Relaxed surfaces of Bi3InTe4 (Pm)

Miller indices refer to the conventional cell with roughly a = 7.7 Å, b = 4.5 Å, c = 24.3 Å, beta = 90.5°. A slab's termination, or an adsorbate's site, needn't be the most stable one. Unless it was free, the lattice is the bulk crystal's, which may come from another functional.

A (212) slab (36 Bi, 12 In and 48 Te atoms), relaxed in r2SCAN+rVV10 with the first 45 atoms held:
96
Lattice="11.5495 0 0 -4.9986 25.2887 0 0 0 24.4252" pbc="T T F"
Te -1.739 13.788 10.047
Te 3.249 17.692 10.03
In 7.402 11.747 10.136
Bi 0.786 15.873 10.106
Bi -3.351 22.155 10.097
Bi 6.595 1.387 10.176
Te 9.074 3.472 10.18
In -0.01 5.477 10.15
Bi 5.722 20.413 10.176
Te -0.876 24.866 10.243
Te 4.966 10.131 10.293
Te 6.589 6.64 11.398
In 4.111 5.141 11.533
Bi -0.023 11.412 11.524
Bi 4.919 15.575 11.512
Te 7.395 17.391 11.45
Bi 0.776 21.837 11.491
Bi 10.72 1.06 11.564
Te 1.644 3.147 11.563
Te 9.01 9.728 11.569
Te 2.484 13.502 11.562
Bi -1.698 20.093 11.573
Te 3.246 24.54 11.629
Te -0.832 6.334 12.796
Te 6.514 13.137 12.83
Te -0.047 17.04 12.813
In 8.244 4.825 12.933
In 4.105 11.096 12.919
Bi -2.51 15.222 12.889
Bi 4.902 21.503 12.88
Bi 3.299 0.736 12.959
Te 5.778 2.821 12.963
Bi 2.426 19.762 12.959
Te -4.173 24.215 13.026
Te 1.669 9.479 13.076
Te 3.292 5.989 14.181
Te 4.099 16.74 14.233
Bi 7.423 0.408 14.347
In 0.815 4.489 14.316
Bi 8.23 10.761 14.307
Te -0.813 12.85 14.345
Bi 1.623 14.923 14.295
Bi -2.52 21.186 14.274
Te 5.714 9.076 14.352
Bi 6.555 19.442 14.356
Te 5.467 7.332 6.749
Te 6.545 18.343 7.215
Te 1.233 14.295 7.349
Te 8.225 11.361 7.359
Te 7.364 0.465 7.475
Te 1.092 4.362 7.471
Bi 4.27 16.561 7.495
Bi 9.739 2.119 7.611
Bi -2.185 20.853 7.652
Bi -0.146 23.026 7.739
In -0.763 12.297 7.793
In 3.406 5.964 7.975
Te 9.985 7.196 8.368
Te -0.818 18.239 8.54
Te 0.015 0.127 8.688
In 7.33 6.781 8.713
Te 5.719 14.355 8.741
Bi -3.26 16.531 8.733
Bi 2.528 2.072 8.792
Bi 3.194 12.171 8.823
Bi 1.786 20.969 8.777
Te 0.9 10.247 8.861
Te 5.016 3.791 9.01
Bi 4.167 22.771 9.07
Te 2.422 7.146 10.299
Te 9.872 2.331 14.179
Te -0.043 23.827 14.364
Bi -0.911 18.797 15.379
In 5.073 3.992 15.472
Te 7.275 5.908 15.484
In 0.649 9.328 15.64
Te 3.234 12.347 15.559
Bi 5.759 14.132 15.644
Te 8.15 16.246 15.611
Bi 1.464 20.622 15.675
Bi 6.475 25.047 15.738
Te 2.633 1.993 15.792
Te 4.074 23.311 15.917
Te 9.588 8.785 16.057
In 8.928 3.892 16.506
Bi 3.363 18.515 16.708
Bi 5.427 20.71 16.844
Bi 4.729 10.177 16.867
Bi -1.631 14.291 16.867
Te 0.801 15.987 16.94
Bi -1.011 24.956 16.929
Te 6.745 2.141 17.09
Te -0.066 4.727 17.058
Te 7.381 12.198 17.087
Te -3.31 23.208 17.215
Te 2.448 8.4 17.448

A (111) slab (27 Bi, 9 In and 36 Te atoms), relaxed in r2SCAN+rVV10 with the first 30 atoms held:
72
Lattice="8.7341 0 0 2.1242 24.9161 0 0 0 25.842" pbc="T T F"
Te 4.313 16.131 10.965
Te 8.706 16.16 10.985
Bi 4.368 0.084 11.061
Bi 8.738 0.086 11.063
Te 2.107 8.625 11.064
Te 6.583 8.715 11.142
Te 4.364 5.436 11.888
Te 8.729 5.416 11.883
Bi 2.145 14.205 11.95
Bi 6.521 14.234 11.96
Te 4.309 23.082 12.039
Te 8.681 23.083 12.042
Te 8.63 11.999 12.844
In 2.183 3.823 12.913
In 6.543 3.812 12.907
Te 4.39 12.053 12.927
Bi 6.499 20.249 12.878
Bi 2.132 20.257 12.88
Bi 2.166 9.845 13.835
In 6.535 9.855 13.838
Te 4.37 1.707 13.862
Te 8.747 1.707 13.868
Bi 4.314 18.398 13.865
Bi 8.685 18.404 13.868
Te 2.133 15.553 14.7
Te 6.527 15.582 14.72
Te 8.662 8.047 14.8
Bi 4.312 24.422 14.796
Bi 8.683 24.424 14.798
Te 4.404 8.137 14.877
Te 2.146 16.828 7.225
Te 6.497 16.816 7.22
Bi 6.565 0.803 7.612
Te 5.928 5.078 7.614
Te 1.628 5.517 7.689
Bi 4.329 15.11 8.19
Bi 8.696 15.11 8.222
Te 2.176 23.97 8.23
Te 6.435 24.024 8.23
In 8.186 4.79 9.188
In 3.727 4.642 9.258
Te 2.053 12.625 9.328
Te 6.59 12.663 9.345
Bi 4.358 21.287 9.477
Bi 8.712 21.415 9.487
Bi 2.134 19.309 9.94
Bi 6.563 19.254 10.015
Te 6.683 2.199 10.181
Bi 4.382 10.504 10.173
In 8.752 10.607 10.343
Te 2.278 2.267 10.388
Te 2.225 4.862 15.615
Te 6.422 4.901 15.614
Te 2.148 22.489 15.577
Bi 8.744 13.277 15.728
Bi 4.416 13.506 15.7
Te 6.512 22.466 15.816
In 4.375 2.978 16.434
Te 6.483 11.376 16.421
In 8.676 3.229 16.512
Te 2.182 11.488 16.626
Bi 4.316 19.143 16.755
Bi 8.711 19.156 16.768
Bi 2.138 17.069 17.25
Bi 6.523 17.101 17.259
Te 2.303 1.097 17.574
Te 6.527 1.055 17.553
In 4.37 8.201 17.641
Bi 8.734 9.099 17.557
Bi 6.503 24.102 18.274
Te 2.059 7.463 18.873
Te 6.667 7.489 18.91

A (212) slab (36 Bi, 12 In and 48 Te atoms), relaxed in r2SCAN+rVV10 with the first 45 atoms held:
96
Lattice="11.5495 0 0 -4.9986 25.2887 0 0 0 24.487" pbc="T T F"
In 0.815 4.489 10.148
Bi 8.23 10.761 10.139
Bi 1.623 14.923 10.127
Te 4.099 16.74 10.066
Bi -2.52 21.186 10.106
Bi 7.423 0.408 10.179
Te 9.897 2.496 10.178
Te 5.714 9.076 10.184
Te -0.813 12.85 10.177
Bi 6.555 19.442 10.188
Te -0.05 23.889 10.244
Te 7.421 5.682 11.411
Te 3.218 12.485 11.445
Te 8.206 16.389 11.428
In 4.947 4.174 11.548
In 0.809 10.444 11.535
Bi 5.743 14.57 11.505
Bi 1.606 20.852 11.496
Bi 0.003 0.084 11.574
Te 2.482 2.169 11.578
Bi -0.87 19.11 11.574
Te 4.08 23.563 11.641
Te -1.627 8.828 11.691
Te -0.004 5.337 12.796
Te 0.803 16.088 12.849
In 9.068 3.838 12.931
Bi 4.934 10.109 12.922
Bi -1.674 14.272 12.91
Bi 5.733 20.534 12.889
Te 6.601 1.844 12.961
Te 2.418 8.425 12.967
Te 7.441 12.199 12.96
Bi 3.259 18.79 12.971
Te -3.347 23.237 13.027
Bi -0.872 25.045 12.962
Te 4.125 5.031 14.194
Te -0.079 11.833 14.228
Te 4.91 15.737 14.211
In 1.651 3.522 14.331
In 9.062 9.793 14.318
Bi 2.446 13.919 14.288
Bi -1.69 20.2 14.279
Bi 7.383 18.459 14.357
Bi 3.257 24.721 14.357
Te 6.626 8.176 14.474
Te 6.32 6.319 6.734
Te 7.385 17.452 7.294
Te 1.929 3.368 7.451
Te 8.975 9.822 7.492
Bi -0.097 11.343 7.517
Te 2.549 13.464 7.521
Bi 5.027 15.528 7.52
Te 3.201 24.766 7.487
Bi 10.571 1.137 7.616
Bi -1.379 19.866 7.653
Bi 0.653 22.07 7.763
In 4.239 4.969 7.95
Te -0.715 6.234 8.405
Te 0.029 17.288 8.541
In 8.171 5.815 8.728
Te 6.527 13.319 8.657
Bi -2.446 15.595 8.692
Te -4.152 24.44 8.709
Bi 3.362 1.101 8.814
Bi 2.607 20.008 8.773
Te 1.657 9.469 8.866
In 3.971 11.305 8.937
Te 5.851 2.818 9.024
Bi 5.002 21.792 9.068
Te 3.235 6.158 10.267
Te 10.688 1.364 14.19
Te 0.787 22.845 14.364
Bi -0.113 17.801 15.36
In 5.967 3.111 15.45
Te 8.173 5.011 15.455
Bi 1.622 9.267 15.748
Te 3.973 11.654 15.734
Bi 6.601 13.224 15.696
Bi 2.261 19.64 15.691
Bi -4.23 24.097 15.74
Te 3.467 1.001 15.762
Te -2.534 15.221 15.822
Te -0.911 7.89 15.867
Te 4.9 22.366 15.933
In 9.766 2.96 16.513
In 5.535 9.455 16.704
Bi 4.194 17.593 16.736
Bi 6.248 19.749 16.841
Bi -0.722 13.21 16.874
Bi -0.179 23.978 16.924
Te 1.615 14.899 16.96
Te 7.538 1.274 17.108
Te 0.795 3.692 17.081
Te 7.947 10.981 17.121
Te -2.487 22.254 17.234
Te 3.477 7.794 17.537

A (10-1) slab (18 Bi, 6 In and 24 Te atoms), relaxed in r2SCAN+rVV10 with the first 19 atoms held:
48
Lattice="4.3629 0 0 0 25.7405 0 0 0 28.512" pbc="T T F"
Bi 0 23.451 11.55
Bi 0 8.485 12.225
Te 2.181 21.138 12.171
In 0 18.914 12.798
Te 2.181 6.438 12.923
Bi 0 3.536 13.328
Te 2.181 17.171 13.584
Te 0 13.801 13.919
Bi 2.181 1.562 14.044
Te 0 24.389 14.468
In 2.181 11.979 14.621
Te 0 9.759 15.158
Bi 2.181 22.351 15.167
Bi 2.181 7.414 15.843
Te 0 20.04 15.78
In 2.181 17.825 16.412
Te 0 5.375 16.522
Bi 2.181 2.441 16.945
Te 0 16.089 17.206
Te 0 0.853 7.186
In 2.181 14.267 7.338
Te 0 12.066 7.852
Bi 2.181 24.824 8.028
Te 0 22.166 8.582
Bi 2.181 9.939 8.743
Te 0 7.782 9.208
In 2.181 20.253 9.426
Te 0 18.317 9.861
Bi 2.181 5.084 10.156
Bi 0 2.964 10.341
Te 2.181 15.214 10.349
Bi 0 13.267 10.929
Te 2.181 25.572 10.911
Te 2.181 10.747 11.589
Te 2.181 12.906 17.364
Bi 0 0.399 17.488
Te 2.181 23.193 18.205
Bi 0 11.094 18.382
Te 2.181 8.518 18.673
Bi 0 20.978 18.728
Bi 0 6.05 19.41
Te 2.181 18.851 19.406
In 0 16.575 19.973
Te 2.181 4.135 20.109
Bi 0 0.874 20.473
Te 0 12.696 20.942
Bi 2.181 24.567 20.901
Te 2.181 14.845 20.991

A (101) slab (36 Bi, 12 In and 48 Te atoms), relaxed in r2SCAN+rVV10 with the first 36 atoms held:
96
Lattice="8.7259 0 0 0 25.778 0 0 0 28.9353" pbc="T T F"
Te 0 9.052 12.532
Te 4.363 9.052 12.532
Bi 2.181 4.506 12.623
Bi 6.544 4.506 12.623
Te 2.181 13.014 12.715
Te 6.544 13.014 12.715
In 2.181 21.532 12.677
In 6.544 21.532 12.677
Bi 0 25.696 12.722
Bi 4.363 25.696 12.722
Te 0 16.802 12.874
Te 4.363 16.802 12.874
Te 0 20.541 14.309
Te 4.363 20.541 14.309
Bi 2.181 6.862 14.53
Bi 6.544 6.862 14.53
Bi 0 11.452 14.457
Bi 4.363 11.452 14.457
In 2.181 15.689 14.478
In 6.544 15.689 14.478
Te 2.181 24.131 14.535
Te 6.544 24.131 14.535
Te 0 2.333 14.609
Te 4.363 2.333 14.609
Bi 0 5.633 16.234
Bi 4.363 5.633 16.234
Te 2.181 10.151 16.184
Te 6.544 10.151 16.184
Te 0 14.154 16.169
Te 4.363 14.154 16.169
Bi 2.181 1.039 16.332
Bi 6.544 1.039 16.332
Te 2.181 17.982 16.338
Te 6.544 17.982 16.338
In 0 22.643 16.302
In 4.363 22.643 16.302
In 6.647 13.187 7.174
Te 0.01 25.664 7.297
Te 4.376 25.657 7.296
Bi 2.27 5.284 7.427
Bi 6.499 5.275 7.409
Bi 4.404 8.995 7.444
Te 2.192 21.623 7.55
Te 6.557 21.633 7.551
Bi 0.019 3.764 8.81
Te 2.088 7.9 8.838
Te 6.695 7.869 8.842
Te 4.335 11.57 8.787
Bi 2.192 24.446 8.838
Bi 6.557 24.447 8.846
Bi 4.381 3.699 8.927
Te 0.029 11.823 9.046
Te 6.526 15.745 9.024
Te 2.193 15.778 9.034
In 0.005 20.723 9.296
In 4.367 20.726 9.297
Bi 0.045 14.566 10.644
Bi 4.313 14.726 10.716
Bi 6.644 10.583 10.836
Te 2.173 19.321 10.833
Te 6.532 19.318 10.822
Te 2.184 1.145 11.033
Te 6.558 1.154 11.032
Bi -0.001 5.834 11.018
Bi 4.366 5.885 11.027
Bi 2.179 10.468 10.956
Te 0.002 23.025 11.138
Te 4.37 23.031 11.135
Bi 2.303 12.474 18.039
Bi 4.359 16.952 18.004
Te 2.11 21.597 17.958
Te 6.464 21.586 17.972
Bi 6.427 12.556 18.091
Bi 8.575 16.765 18.161
Te 0.099 25.33 18.179
Te 4.482 25.4 18.262
Te 6.873 3.406 18.495
Bi 0.043 7.558 18.546
Bi 4.364 7.665 18.463
Te 2.318 3.22 18.651
Bi 2.27 5.935 19.836
Te 4.351 11.335 19.784
Te 0.018 11.416 19.821
Bi 6.499 6.074 19.895
Te 6.501 15.183 19.977
In 5.763 23.382 20.011
In 1.58 23.483 19.969
Bi 4.933 1.872 20.074
Te 4.529 19.11 20.091
Te 2.299 15.253 20.226
Te 8.343 19.053 20.181
Bi 7.989 0.96 20.588
In 2.082 18.11 20.577
Bi 8.663 13.934 21.339
Te 7.995 23.877 21.684
Te 3.646 23.547 21.798

A (10-2) slab (18 Bi, 6 In and 24 Te atoms), relaxed in r2SCAN+rVV10 with the first 24 atoms held:
48
Lattice="4.3629 0 0 0 28.8679 0 0 0 24.7058" pbc="T T F"
Te 2.181 13.084 10.44
Te 0 25.019 10.452
Bi 0 1.168 10.574
Te 0 20.479 10.631
Bi 2.181 22.871 10.618
Bi 0 6.236 10.747
Bi 0 11.002 10.719
In 2.181 18.177 10.689
Te 2.181 8.575 10.77
Bi 2.181 27.945 10.772
Te 2.181 4.079 10.91
Te 0 16.297 11.022
Te 0 10.957 13.72
Te 2.181 23.039 13.684
Bi 0 20.892 13.846
Bi 2.181 28.069 13.801
Te 0 6.734 13.906
In 2.181 9.017 13.943
In 0 16.188 13.917
Te 2.181 18.498 13.868
Bi 2.181 4.292 13.981
Bi 0 25.978 14.004
Te 0 2.147 14.127
Te 2.181 14.304 14.241
Te 0 14.74 6.708
Te 2.181 27.075 7.196
Te 0 10.755 7.445
Te 2.181 22.384 7.465
Bi 0 25.107 7.474
Bi 0 1.399 7.585
In 2.181 13.29 7.618
Te 0 6.301 7.72
Te 2.181 18.316 7.696
Bi 2.181 3.503 7.84
Bi 2.181 8.557 7.753
In 0 20.264 7.782
Bi 2.181 23.75 16.713
Te 2.181 9.064 16.849
Te 0 20.963 16.822
Bi 0 6.957 16.939
Te 0 16.522 16.929
Bi 2.181 18.674 16.852
Te 2.181 4.557 17.007
In 2.181 13.753 16.957
Bi 0 25.842 17.01
Bi 0 1.988 17.092
Te 2.181 28.842 17.326
Te 0 12.537 18.104
